Relaxed structures from a DFT study of Y on Si's site in Si3N4 (P63/m)

They can include metastable forms and reference structures, such as a clean host or a free molecule. Learned potentials proposed many of the starting structures, and made any amorphous part.

A periodic cell (N96Si71Y, charge -1), relaxed in HSE06:
168
Lattice="0 -13.173 0 11.4082 -6.5865 0 -3.8027 6.5865 11.6245" pbc="T T T"
N 5.161 -13.195 0.35
Si 5.38 -14.812 0.627
Si 11.156 -17.061 0.724
N 8.598 -15.337 0.716
Si 10 -14.309 0.722
N 1.28 -11.256 0.702
N 9.013 -11.175 0.696
Si 7.427 -10.467 0.712
N -0.025 -8.763 0.725
N 4.804 -8.727 0.725
N 7.619 -8.744 0.676
Si 1.557 -8.063 0.71
Si 9.204 -8.091 0.736
Si 6.224 -7.737 0.718
N 1.337 -6.353 0.69
N 5.174 -4.635 0.723
Si 3.573 -3.967 0.723
N 3.775 -2.269 0.726
N 1.022 -2.154 0.74
Si 2.454 -1.159 0.724
N 9.04 -6.368 0.756
N 10.353 -17.537 2.188
Si 7.787 -15.824 2.179
N 6.194 -15.12 2.177
N 9.961 -13.36 2.178
N 2.491 -13.343 2.181
Y 5.062 -12.166 2.179
Si 2.103 -11.605 2.184
Si 9.799 -11.626 2.177
N 6.755 -10.885 2.178
N 3.509 -10.742 2.184
Si 3.932 -9.149 2.175
N 10.03 -8.55 2.19
N 2.398 -8.356 2.169
N 6.211 -6.793 2.177
Si 1.341 -5.436 2.162
Si 8.977 -5.41 2.194
Si 6.013 -5.075 2.175
N 2.776 -4.478 2.17
N -0.011 -4.371 2.173
N 7.591 -4.375 2.183
Si 0.209 -2.661 2.184
N 8.599 -15.338 3.641
Si 9.999 -14.309 3.634
Si 7.428 -10.468 3.643
N -0.026 -8.764 3.637
N 4.805 -8.726 3.624
Si 1.556 -8.064 3.627
Si 9.204 -8.091 3.644
Si 6.224 -7.738 3.636
N 1.337 -6.353 3.632
N 9.039 -6.368 3.635
N 5.174 -4.635 3.627
Si 3.574 -3.965 3.617
N 3.776 -2.268 3.62
N 1.021 -2.152 3.627
Si 2.454 -1.158 3.638
Si 5.38 -14.81 3.726
N 1.278 -11.258 3.666
N 9.014 -11.175 3.659
Si -0.254 -10.477 3.652
N 7.619 -8.745 3.686
N 5.159 -13.195 4.009
Si 2.199 -11.666 5.084
N 3.805 -11.002 5.096
N 6.587 -10.996 5.102
Si 4.01 -9.278 5.061
N 2.417 -8.566 5.053
N -1.422 -6.782 5.095
N 6.195 -6.79 5.09
Si 1.362 -5.417 5.07
Si 8.995 -5.446 5.095
Si -1.584 -5.053 5.101
Si 6.016 -5.069 5.084
N 0.002 -4.367 5.1
N 2.783 -4.432 5.078
N 7.618 -4.426 5.083
Si 0.219 -2.654 5.087
Si 7.836 -2.718 5.108
N -1.364 -1.954 5.094
N 2.372 -0.217 5.094
N -1.051 2.205 5.109
Si 5.196 -12.064 5.207
N 6.23 -2.128 5.159
N 1.37 -11.209 6.542
Si -0.212 -10.493 6.547
Si 7.391 -10.499 6.55
N 0.001 -8.779 6.537
N 4.819 -8.773 6.52
Si 1.595 -8.113 6.511
Si 9.199 -8.116 6.546
Si -1.381 -7.739 6.542
Si 6.221 -7.748 6.532
N 1.404 -6.388 6.492
N 9.028 -6.392 6.544
N 5.172 -4.631 6.532
Si 3.598 -3.908 6.52
N 1.025 -2.177 6.546
N 3.809 -2.193 6.529
Si 2.427 -1.157 6.543
N 8.635 -15.359 6.552
N 8.983 -11.195 6.554
N 7.607 -8.783 6.556
Si 5.409 -1.536 6.568
N 5.252 -12.984 6.664
Si 1.392 -5.43 7.924
N 3.808 -10.988 8.012
N 6.589 -10.983 8.014
Si 4.018 -9.273 7.974
N 2.432 -8.58 7.95
N -1.414 -6.791 7.994
N 6.191 -6.796 7.984
Si -1.59 -5.065 8.001
Si 6.011 -5.071 7.98
N 0.005 -4.396 7.981
N 2.784 -4.396 7.963
N 7.608 -4.402 7.98
Si 0.217 -2.682 7.995
Si 7.821 -2.686 8.003
N -1.369 -1.977 7.998
N 6.236 -1.997 8.024
N 2.392 -0.211 7.995
Si -2.419 1.149 7.986
Si 2.213 1.513 7.992
N -1.02 2.175 7.995
Si 5.199 -12.018 8.063
N 1.447 -6.399 9.32
N 0.002 -8.785 9.437
N 4.83 -8.77 9.427
Si 1.604 -8.124 9.408
Si -1.377 -7.744 9.444
Si 6.225 -7.74 9.438
N 5.177 -4.614 9.427
Si 3.588 -3.912 9.429
N 3.804 -2.195 9.432
Si -2.206 -1.523 9.447
Si 2.419 -1.16 9.447
N -2.4 0.2 9.433
N 1.369 1.954 9.439
Si -0.208 2.671 9.444
N -2.774 4.404 9.449
Si 7.398 -10.486 9.456
N 7.61 -8.774 9.452
N -2.429 -4.615 9.452
N 1.015 -2.183 9.452
Si 5.398 -1.53 9.464
N 5.231 0.193 9.493
N 2.424 -8.715 10.817
Si 1.394 -5.477 10.777
Si 5.194 -12.029 10.926
N 3.815 -11.011 10.909
N 6.555 -10.962 10.894
Si 4.032 -9.303 10.873
N -1.43 -6.804 10.892
N 6.185 -6.783 10.885
Si -1.602 -5.079 10.908
Si 6.02 -5.054 10.878
N 0.004 -4.415 10.893
N 2.783 -4.408 10.878
N 7.606 -4.37 10.867
Si 0.208 -2.69 10.911
Si 7.824 -2.658 10.906
N -1.384 -1.973 10.907
N 6.242 -1.959 10.915
N 2.39 -0.203 10.889
Si -2.442 1.166 10.87
Si 2.214 1.518 10.89
N -1.02 2.148 10.884

A periodic cell (N96Si71Y, charge -2, net moment 1 μB), relaxed in HSE06:
168
Lattice="0 -13.173 0 11.4082 -6.5865 0 -3.8027 6.5865 11.6245" pbc="T T T"
N 8.732 -15.391 0.716
Si 5.689 -14.897 0.721
Y 2.729 -14.265 0.722
Si 10.08 -14.343 0.71
N 5.129 -13.062 0.723
N 1.416 -11.204 0.727
N 8.996 -11.222 0.713
Si -0.178 -10.516 0.727
Si 7.404 -10.537 0.72
N 0.051 -8.797 0.721
N 7.629 -8.826 0.732
N 4.843 -8.725 0.734
Si 1.623 -8.104 0.725
Si 9.222 -8.141 0.73
Si 6.275 -7.761 0.742
N 1.41 -6.385 0.723
N 9.057 -6.41 0.73
N 5.185 -4.972 0.737
Si 3.711 -4.097 0.728
N 4.249 -2.55 0.717
N 0.907 -2.264 0.724
Si 7.794 -15.875 2.1
N 10.425 -17.608 2.187
N 10.006 -13.39 2.153
Si 5.155 -12.053 2.167
Si 9.827 -11.672 2.167
N 6.589 -11.044 2.165
N 3.831 -10.931 2.176
Si 4.045 -9.236 2.184
N 10.017 -8.59 2.205
N 2.456 -8.538 2.18
N 6.295 -6.859 2.224
Si 9.016 -5.454 2.185
Si 1.387 -5.437 2.179
Si 6.06 -5.151 2.19
N 2.807 -4.452 2.176
N 0 -4.42 2.214
N 7.627 -4.435 2.189
Si 0.205 -2.694 2.176
N 6.367 -14.96 2.325
Si 2.22 -11.559 2.261
N 2.404 -13.184 2.512
N 8.66 -15.421 3.608
Si 10.001 -14.343 3.593
N 8.977 -11.225 3.612
Si 7.391 -10.536 3.622
N -0.005 -8.756 3.615
Si 1.593 -8.107 3.625
Si 9.203 -8.129 3.648
N 1.417 -6.385 3.63
N 9.04 -6.402 3.647
N 5.19 -4.632 3.615
Si 3.608 -3.894 3.606
N 3.799 -2.165 3.628
Si 5.4 -14.641 3.671
N 5.182 -12.931 3.667
N 1.384 -11.056 3.705
Si -0.226 -10.462 3.651
N 4.835 -8.758 3.651
N 7.62 -8.825 3.667
Si 6.259 -7.779 3.666
N 1.022 -2.185 3.654
Si 2.401 -1.109 3.739
N -1.434 -6.795 5.031
Si 7.817 -2.689 5.048
Si 5.166 -12.001 5.103
Si 2.197 -11.634 5.122
N 3.79 -10.963 5.114
N 6.579 -10.998 5.085
Si 4.01 -9.254 5.095
N 2.437 -8.533 5.076
N 6.209 -6.802 5.098
Si 1.391 -5.427 5.068
Si 8.99 -5.436 5.088
Si -1.592 -5.072 5.061
Si 6.015 -5.075 5.077
N 0.001 -4.399 5.087
N 2.795 -4.402 5.068
N 7.602 -4.407 5.079
Si 0.217 -2.684 5.096
N -1.369 -1.981 5.105
N 6.232 -1.97 5.109
N -1.02 2.175 5.102
N 2.358 -0.187 5.199
N 8.624 -15.376 6.508
N 5.211 -12.967 6.548
N 8.977 -11.185 6.5
Si 7.393 -10.494 6.528
N -0.004 -8.773 6.512
N 4.824 -8.767 6.544
Si 1.591 -8.096 6.517
Si 9.202 -8.105 6.547
Si -1.4 -7.749 6.465
N 1.407 -6.371 6.52
N 9.026 -6.38 6.544
N 5.175 -4.624 6.529
Si 3.593 -3.909 6.528
N 3.802 -2.193 6.547
Si 5.398 -1.52 6.547
N 1.369 -11.188 6.583
Si -0.213 -10.489 6.556
N 7.608 -8.778 6.552
Si 6.222 -7.746 6.551
N 1.023 -2.191 6.559
Si 2.416 -1.158 6.596
N -1.451 -6.779 7.867
Si 5.184 -12.021 8
N 3.801 -10.985 7.998
N 6.584 -10.997 7.98
Si 4.017 -9.265 8.009
N 2.431 -8.547 7.953
N 6.184 -6.796 7.993
Si 1.366 -5.414 7.969
Si -1.607 -5.053 7.959
Si 6.016 -5.074 7.982
N -0.014 -4.383 7.976
N 2.782 -4.414 7.975
N 7.607 -4.402 7.972
Si 0.206 -2.676 8.002
Si 7.823 -2.686 7.973
N -1.364 -1.951 7.995
N 6.234 -1.986 7.986
N 2.402 -0.209 8.034
Si -2.41 1.157 7.997
Si 2.211 1.52 8.024
N -1.011 2.187 8.013
Si -1.402 -7.698 9.329
Si 7.38 -10.462 9.428
N -0.003 -8.751 9.438
N 4.86 -8.825 9.446
N 7.602 -8.755 9.449
Si 1.598 -8.055 9.394
Si 6.203 -7.753 9.445
N 1.381 -6.344 9.403
N 5.175 -4.644 9.434
N -2.42 -4.471 9.375
Si 3.589 -3.951 9.441
N 1.033 -2.177 9.445
N 3.816 -2.24 9.425
Si -2.208 -1.521 9.446
Si 5.399 -1.543 9.439
N -2.385 0.2 9.438
N 5.236 0.185 9.439
N -2.781 4.399 9.418
Si 2.455 -1.193 9.451
N 1.389 1.963 9.485
Si -0.196 2.694 9.476
N -1.397 -6.598 10.556
N 2.567 -8.374 10.741
Si -1.583 -4.975 10.818
N 7.606 -4.42 10.849
Si 5.214 -12.04 10.899
N 3.826 -11.019 10.887
N 6.621 -11.02 10.892
N 6.206 -6.803 10.89
Si 1.353 -5.467 10.903
Si 6.025 -5.086 10.883
N 2.787 -4.459 10.899
N 0.028 -4.347 10.91
Si 0.241 -2.652 10.908
Si 7.811 -2.694 10.897
N -1.347 -1.952 10.894
N 6.214 -2.004 10.879
N 2.493 -0.27 10.887
Si -2.416 1.149 10.89
Si 2.259 1.439 10.907
N -0.997 2.133 10.904
Si 3.997 -9.285 10.955
